Relaxed surfaces of NdCoSi (P4/nmm)

Miller indices refer to the conventional cell with roughly a = 4.0 Å, c = 6.8 Å. A slab's termination, or an adsorbate's site, needn't be the most stable one. Unless it was free, the lattice is the bulk crystal's, which may come from another functional.

A (001) slab (8 Co, 8 Nd and 8 Si atoms), relaxed in r2SCAN+rVV10:
24
Lattice="5.6391 0 0 0 5.7419 0 0 0 26.81" pbc="T T F"
Nd 1.41 0 7.749
Nd 4.229 2.871 7.749
Si 4.229 0 8.746
Si 1.41 2.871 8.746
Co 0 1.435 9.906
Co 2.82 1.435 9.906
Co 0 4.306 9.906
Co 2.82 4.306 9.906
Si 1.41 0 11.09
Si 4.229 2.871 11.09
Nd 4.229 0 12.092
Nd 1.41 2.871 12.092
Nd 1.41 0 14.718
Nd 4.229 2.871 14.718
Si 4.229 0 15.72
Si 1.41 2.871 15.72
Co 0 1.435 16.904
Co 2.82 1.435 16.904
Co 0 4.306 16.904
Co 2.82 4.306 16.904
Si 1.41 0 18.064
Si 4.229 2.871 18.064
Nd 4.229 0 19.061
Nd 1.41 2.871 19.061

A (103) slab (24 Co, 24 Nd and 24 Si atoms, net moment 3.4 μB), relaxed in r2SCAN+rVV10:
72
Lattice="8.0479 0 0 -3.806 13.9251 0 0 0 28.5935" pbc="T T F"
Si -0.971 10.537 7.844
Si 3.053 10.528 7.843
Nd 1.03 8.32 7.957
Nd 5.059 8.317 7.958
Co 1.047 10.82 8.834
Co 5.065 10.812 8.835
Si -0.99 7.13 9.886
Si 3.034 7.13 9.883
Co -0.964 9.406 9.93
Co 3.058 9.404 9.929
Nd 0.987 4.911 9.988
Nd 5.01 4.91 9.987
Nd 3.073 12.312 10.146
Nd -0.962 12.313 10.157
Co 1.034 7.728 10.895
Co 5.052 7.723 10.898
Si 5.064 10.05 10.933
Si 1.042 10.056 10.932
Nd 0.908 1.49 11.863
Nd 4.938 1.486 11.864
Si 2.961 3.737 11.888
Si 6.985 3.743 11.89
Co -1.012 6.024 11.903
Co 3.01 6.022 11.901
Nd -0.995 8.833 12.775
Nd 3.031 8.832 12.775
Co 0.95 4.284 12.877
Co 4.97 4.282 12.879
Si 0.995 6.586 12.925
Si 5.018 6.584 12.925
Si 2.89 0.276 13.737
Si 6.916 0.277 13.739
Nd -2.963 11.963 13.725
Nd 1.059 11.964 13.724
Co 2.922 2.561 13.843
Co 6.95 2.562 13.843
Co 0.884 0.83 14.75
Co 4.904 0.829 14.751
Si 0.916 3.115 14.857
Si 4.938 3.114 14.854
Nd -1.059 5.352 14.87
Nd 2.963 5.354 14.869
Si -0.995 10.73 15.668
Si 3.03 10.733 15.668
Co -0.95 13.032 15.716
Co 3.078 13.034 15.715
Nd 0.995 8.484 15.818
Nd 5.017 8.484 15.819
Nd 2.898 1.901 16.731
Nd 6.916 1.905 16.729
Co -3.01 11.294 16.692
Co 1.012 11.292 16.691
Si -2.961 13.579 16.705
Si 1.063 13.573 16.703
Si -1.042 7.26 17.662
Si 2.983 7.266 17.66
Co -1.034 9.588 17.698
Co 2.996 9.593 17.696
Nd 0.962 5.003 18.436
Nd 4.975 5.004 18.448
Nd -0.987 12.406 18.606
Nd 3.038 12.406 18.607
Co 0.964 7.911 18.663
Co 4.99 7.912 18.664
Si 0.99 10.186 18.707
Si 5.014 10.186 18.711
Co -1.047 6.496 19.76
Co 2.983 6.504 19.758
Nd -1.03 8.996 20.636
Nd 2.989 8.999 20.635
Si 0.971 6.779 20.749
Si 4.995 6.788 20.751

A (100) slab (12 Co, 12 Nd and 12 Si atoms), relaxed in r2SCAN+rVV10:
36
Lattice="6.9445 0 0 0 8.0479 0 0 0 25.5783" pbc="T T F"
Nd 5.079 3.156 7.594
Nd 5.079 7.18 7.594
Si 1.094 3.135 7.719
Si 1.094 7.159 7.719
Co 0.074 1.12 7.986
Co 0.074 5.144 7.986
Nd 2.21 1.147 9.707
Nd 2.21 5.171 9.707
Si 5.709 1.14 9.807
Co 6.889 3.138 9.806
Si 5.709 5.164 9.807
Co 6.889 7.162 9.806
Co 6.927 1.163 11.783
Si 1.159 3.18 11.76
Nd 4.727 3.185 11.817
Co 6.927 5.187 11.783
Si 1.159 7.204 11.76
Nd 4.727 7.209 11.817
Nd 2.218 1.203 13.762
Si 5.786 1.207 13.818
Co 0.017 3.224 13.795
Nd 2.218 5.227 13.762
Si 5.786 5.231 13.818
Co 0.017 7.248 13.795
Co 0.056 1.249 15.772
Si 1.235 3.247 15.772
Co 0.056 5.273 15.772
Si 1.235 7.271 15.772
Nd 4.735 3.24 15.871
Nd 4.735 7.264 15.871
Co 6.871 3.267 17.593
Co 6.871 7.291 17.593
Si 5.851 1.252 17.859
Si 5.851 5.276 17.859
Nd 1.866 1.231 17.984
Nd 1.866 5.255 17.984

A (102) slab (20 Co, 20 Nd and 20 Si atoms, net moment 2.7 μB), relaxed in r2SCAN+rVV10:
60
Lattice="8.0479 0 0 0.1453 10.6289 0 0 0 29.1291" pbc="T T F"
Si 2.983 8.998 7.88
Si 7.006 8.995 7.88
Nd 0.961 6.841 8.383
Nd 4.981 6.843 8.382
Co 0.971 9.468 8.804
Co 5 9.473 8.803
Nd 2.845 0.555 9.81
Nd 6.876 0.557 9.8
Co 2.99 8.292 10.134
Co 7.013 8.291 10.135
Si 2.958 6.059 10.518
Si 6.979 6.061 10.517
Nd 0.906 3.867 10.973
Nd 4.935 3.864 10.974
Si 0.968 9.098 11.006
Si 4.994 9.103 11.005
Co 0.951 6.803 11.395
Co 4.977 6.809 11.395
Co 2.932 5.289 12.686
Co 6.956 5.288 12.685
Si 2.887 3.027 13.045
Si 6.912 3.027 13.046
Nd 2.953 8.218 13.041
Nd 6.981 8.219 13.042
Nd 0.842 0.822 13.412
Nd 4.866 0.823 13.411
Si 0.917 6.023 13.59
Si 4.942 6.025 13.59
Co 0.877 3.745 13.939
Co 4.901 3.747 13.938
Co 2.857 2.219 15.191
Co 6.88 2.22 15.19
Si 2.961 10.57 15.539
Si 6.985 10.571 15.539
Nd 2.892 5.143 15.718
Nd 6.915 5.144 15.718
Si 0.845 2.939 16.083
Si 4.87 2.938 16.084
Nd 0.922 8.375 16.087
Nd 4.95 8.376 16.088
Co 0.802 0.678 16.444
Co 4.825 0.676 16.443
Co 2.925 9.786 17.734
Co 6.952 9.792 17.735
Si 2.908 7.492 18.124
Si 6.934 7.496 18.123
Nd 2.822 2.102 18.155
Nd 6.851 2.098 18.156
Si 0.923 10.533 18.612
Si 4.945 10.536 18.611
Co 0.889 8.304 18.994
Co 4.913 8.302 18.995
Nd 0.881 5.409 19.329
Nd 4.912 5.411 19.319
Co 2.903 7.121 20.327
Co 6.931 7.127 20.325
Nd 2.921 9.752 20.748
Nd 6.942 9.753 20.746
Si 0.897 7.6 21.25
Si 4.92 7.596 21.249

A (101) slab (16 Co, 16 Nd and 16 Si atoms), relaxed in r2SCAN+rVV10:
48
Lattice="8.0479 0 0 -3.9513 8.0258 0 0 0 28.8832" pbc="T T F"
Si 2.836 1.737 7.88
Si 6.86 1.737 7.88
Co 0.828 2.414 8.645
Co 4.852 2.414 8.645
Nd -3.14 7.805 8.961
Nd 0.884 7.805 8.961
Nd -1.174 4.336 9.185
Nd 2.85 4.336 9.185
Co 2.848 1.611 10.25
Co 6.872 1.611 10.25
Si 0.827 2.643 10.861
Si 4.851 2.643 10.861
Si -1.138 7.58 11.248
Si 2.886 7.58 11.248
Co 0.811 0.551 11.885
Co 4.835 0.551 11.885
Nd 0.84 5.64 12.378
Nd 4.864 5.64 12.378
Nd 2.812 2.397 13.047
Nd 6.836 2.397 13.047
Co -1.162 7.506 13.575
Co 2.862 7.506 13.575
Si 0.775 0.456 14.207
Si 4.799 0.456 14.207
Si -1.211 5.469 14.676
Si 2.813 5.469 14.676
Co 0.798 6.445 15.308
Co 4.822 6.445 15.308
Nd 0.776 3.528 15.836
Nd 4.8 3.528 15.836
Nd 2.748 0.286 16.505
Nd 6.772 0.286 16.505
Co -1.247 5.374 16.998
Co 2.777 5.374 16.998
Si 0.775 6.371 17.636
Si 4.799 6.371 17.636
Si -1.263 3.283 18.022
Si 2.761 3.283 18.022
Co 0.74 4.314 18.634
Co 4.764 4.314 18.634
Nd 0.738 1.589 19.698
Nd 4.762 1.589 19.698
Nd -1.247 6.146 19.923
Nd 2.777 6.146 19.923
Co -1.264 3.511 20.238
Co 2.76 3.511 20.238
Si 0.752 4.189 21.003
Si 4.776 4.189 21.003

A (112) slab (12 Co, 12 Nd and 12 Si atoms), relaxed in r2SCAN+rVV10:
36
Lattice="5.6391 0 0 0 9.0108 0 0 0 27.2971" pbc="T T F"
Nd 1.41 4.069 7.843
Si 4.229 8.216 7.975
Nd 1.41 8.874 8.337
Co 2.929 6.403 8.355
Co 5.53 6.403 8.355
Si 4.229 4.557 8.586
Nd 4.229 1.871 9.942
Si 1.41 6.324 10.055
Co 0.014 4.477 10.382
Co 2.806 4.477 10.382
Si 1.41 2.633 10.626
Nd 4.229 7.081 10.8
Nd 1.41 0.054 12.249
Si 4.229 4.424 12.213
Co 0.006 2.612 12.515
Co 2.813 2.612 12.515
Si 4.229 0.814 12.898
Nd 1.41 5.189 12.862
Si 1.41 2.572 14.399
Nd 4.229 7.208 14.435
Co 2.826 0.774 14.782
Co 5.633 0.774 14.782
Nd 4.229 3.333 15.048
Si 1.41 7.973 15.084
Nd 1.41 5.316 16.497
Si 4.229 0.754 16.671
Co 2.833 7.92 16.915
Co 5.625 7.92 16.915
Si 4.229 6.073 17.242
Nd 1.41 1.515 17.355
Si 1.41 7.841 18.711
Co 0.11 5.994 18.942
Co 2.71 5.994 18.942
Nd 4.229 3.523 18.96
Si 1.41 4.181 19.322
Nd 4.229 8.328 19.454

A (111) slab (20 Co, 20 Nd and 20 Si atoms), relaxed in r2SCAN+rVV10:
60
Lattice="5.6391 0 0 0 15.029 0 0 0 27.8874" pbc="T T F"
Si 4.229 0.129 7.908
Si 1.41 7.644 7.908
Nd 1.41 0.897 8.107
Nd 4.229 8.412 8.107
Co 0.117 6 8.794
Co 2.702 6 8.794
Co 2.937 13.514 8.794
Co 5.522 13.514 8.794
Nd 4.229 3.496 9.028
Nd 1.41 11.011 9.028
Si 1.41 4.246 9.538
Si 4.229 11.76 9.538
Si 4.229 6.44 10.427
Si 1.41 13.955 10.427
Nd 1.41 7.417 10.909
Nd 4.229 14.932 10.909
Co 0.001 4.803 11.307
Co 2.818 4.803 11.307
Co 2.821 12.317 11.307
Co 5.638 12.317 11.307
Nd 1.41 2.23 11.752
Nd 4.229 9.745 11.752
Si 4.229 3.158 12.138
Si 1.41 10.673 12.138
Si 1.41 5.309 13.083
Si 4.229 12.824 13.083
Nd 4.229 6.225 13.47
Nd 1.41 13.739 13.47
Co 2.821 3.676 13.944
Co 5.637 3.676 13.944
Co 0.002 11.19 13.944
Co 2.818 11.19 13.944
Nd 4.229 1.126 14.417
Nd 1.41 8.641 14.417
Si 1.41 2.042 14.804
Si 4.229 9.556 14.804
Si 4.229 4.193 15.749
Si 1.41 11.707 15.749
Nd 1.41 5.121 16.135
Nd 4.229 12.636 16.135
Co 0.001 2.548 16.58
Co 2.818 2.548 16.58
Co 2.821 10.063 16.58
Co 5.638 10.063 16.58
Nd 4.229 7.448 16.978
Nd 1.41 14.963 16.978
Si 4.229 0.911 17.461
Si 1.41 8.425 17.461
Si 1.41 3.105 18.349
Si 4.229 10.62 18.349
Nd 4.229 3.855 18.859
Nd 1.41 11.369 18.859
Co 0.117 1.351 19.094
Co 2.702 1.351 19.094
Co 2.937 8.866 19.094
Co 5.522 8.866 19.094
Nd 1.41 6.454 19.781
Nd 4.229 13.968 19.781
Si 4.229 7.222 19.98
Si 1.41 14.736 19.98

A (113) slab (24 Co, 24 Nd and 24 Si atoms), relaxed in r2SCAN+rVV10:
72
Lattice="5.6391 0 0 0 22.1275 0 0 0 26.111" pbc="T T F"
Nd 4.229 0.978 7.913
Nd 1.41 12.042 7.913
Si 1.41 1.394 8.662
Si 1.41 5.096 8.728
Si 4.229 12.458 8.662
Si 4.229 16.16 8.728
Co 0.103 3.249 8.797
Co 2.717 3.249 8.797
Co 2.922 14.313 8.797
Co 5.536 14.313 8.797
Nd 4.229 5.651 9.169
Nd 1.41 16.715 9.169
Nd 4.229 9.661 9.587
Nd 1.41 20.725 9.587
Si 1.41 10.278 10.412
Si 4.229 21.342 10.412
Co 0.004 1.028 10.465
Co 2.816 1.028 10.465
Si 4.229 2.886 10.472
Co 2.823 12.091 10.465
Co 5.635 12.091 10.465
Si 1.41 13.95 10.472
Nd 1.41 7.373 11.218
Nd 4.229 18.437 11.218
Nd 1.41 3.493 11.311
Nd 4.229 14.557 11.311
Si 4.229 7.998 12.109
Si 1.41 19.062 12.109
Co 2.822 9.833 12.196
Co 5.637 9.833 12.196
Co 0.002 20.897 12.196
Co 2.817 20.897 12.196
Si 1.41 0.605 12.276
Si 4.229 11.669 12.276
Nd 4.229 1.222 13.055
Nd 4.229 5.15 13.056
Nd 1.41 12.286 13.055
Nd 1.41 16.213 13.056
Si 1.41 5.767 13.835
Si 4.229 16.83 13.835
Co 0.002 7.602 13.915
Co 2.817 7.602 13.915
Co 2.822 18.666 13.915
Co 5.637 18.666 13.915
Si 1.41 9.438 14.002
Si 4.229 20.501 14.002
Nd 1.41 2.878 14.8
Nd 4.229 13.942 14.8
Nd 4.229 10.062 14.893
Nd 1.41 21.126 14.893
Si 4.229 3.486 15.639
Co 0.004 5.344 15.646
Co 2.816 5.344 15.646
Si 1.41 14.55 15.639
Co 2.823 16.408 15.646
Co 5.635 16.408 15.646
Si 4.229 7.157 15.699
Si 1.41 18.221 15.699
Nd 1.41 7.774 16.524
Nd 4.229 18.838 16.524
Nd 4.229 0.721 16.942
Nd 1.41 11.785 16.942
Co 0.103 3.123 17.314
Co 2.717 3.123 17.314
Co 2.922 14.187 17.314
Co 5.536 14.187 17.314
Si 1.41 1.275 17.383
Si 1.41 4.977 17.449
Si 4.229 12.339 17.383
Si 4.229 16.041 17.449
Nd 4.229 5.394 18.198
Nd 1.41 16.458 18.198

A (201) slab (24 Co, 24 Nd and 24 Si atoms), relaxed in r2SCAN+rVV10:
72
Lattice="8.0479 0 0 -3.9513 14.4599 0 0 0 26.3902" pbc="T T F"
Nd -0.784 10.561 7.69
Nd 3.24 10.561 7.69
Si 1.179 2.684 8.088
Si 5.203 2.684 8.088
Co 3.187 1.846 8.655
Co 7.211 1.846 8.655
Co 1.192 8.923 8.702
Co 5.216 8.923 8.702
Si -0.815 7.859 8.787
Si 3.209 7.859 8.787
Nd -2.768 14.309 8.763
Nd 1.256 14.309 8.763
Nd -0.814 4.484 9.47
Nd 3.21 4.484 9.47
Si -2.807 10.777 9.995
Si 1.217 10.777 9.995
Co 1.174 2.33 10.404
Co 5.198 2.33 10.404
Co -0.811 9.658 10.368
Co 3.213 9.658 10.368
Si 3.198 1.209 10.775
Si 7.222 1.209 10.775
Nd 1.221 7.549 11.02
Nd 5.245 7.549 11.02
Nd -0.767 12.413 11.528
Nd 3.257 12.413 11.528
Si 1.214 4.123 11.825
Si 5.238 4.123 11.825
Co -0.802 3.018 12.253
Co 3.222 3.018 12.253
Co -2.788 10.282 12.252
Co 1.236 10.282 12.252
Si -0.77 9.165 12.617
Si 3.254 9.165 12.617
Nd 1.211 0.957 12.98
Nd 5.235 0.957 12.98
Nd -0.775 5.76 13.41
Nd 3.249 5.76 13.41
Si -2.746 12.011 13.773
Si 1.278 12.011 13.773
Co 1.237 3.699 14.138
Co 5.261 3.699 14.138
Co -0.728 10.894 14.138
Co 3.296 10.894 14.138
Si 3.246 2.594 14.565
Si 7.27 2.594 14.565
Nd 1.276 8.764 14.862
Nd 5.3 8.764 14.862
Nd -0.713 13.627 15.37
Nd 3.311 13.627 15.37
Si 1.262 5.508 15.615
Si 5.286 5.508 15.615
Co -0.738 4.386 15.987
Co 3.286 4.386 15.987
Co -2.705 11.519 16.022
Co 1.319 11.519 16.022
Si -0.709 10.4 16.395
Si 3.315 10.4 16.395
Nd 1.25 2.233 16.92
Nd 5.274 2.233 16.92
Nd -0.747 6.868 17.628
Nd 3.277 6.868 17.628
Si -2.7 13.317 17.603
Si 1.324 13.317 17.603
Co 1.273 4.871 17.736
Co 5.297 4.871 17.736
Co -0.683 12.254 17.688
Co 3.341 12.254 17.688
Si -0.743 4.033 18.302
Si 3.281 4.033 18.302
Nd -2.731 10.616 18.701
Nd 1.293 10.616 18.701
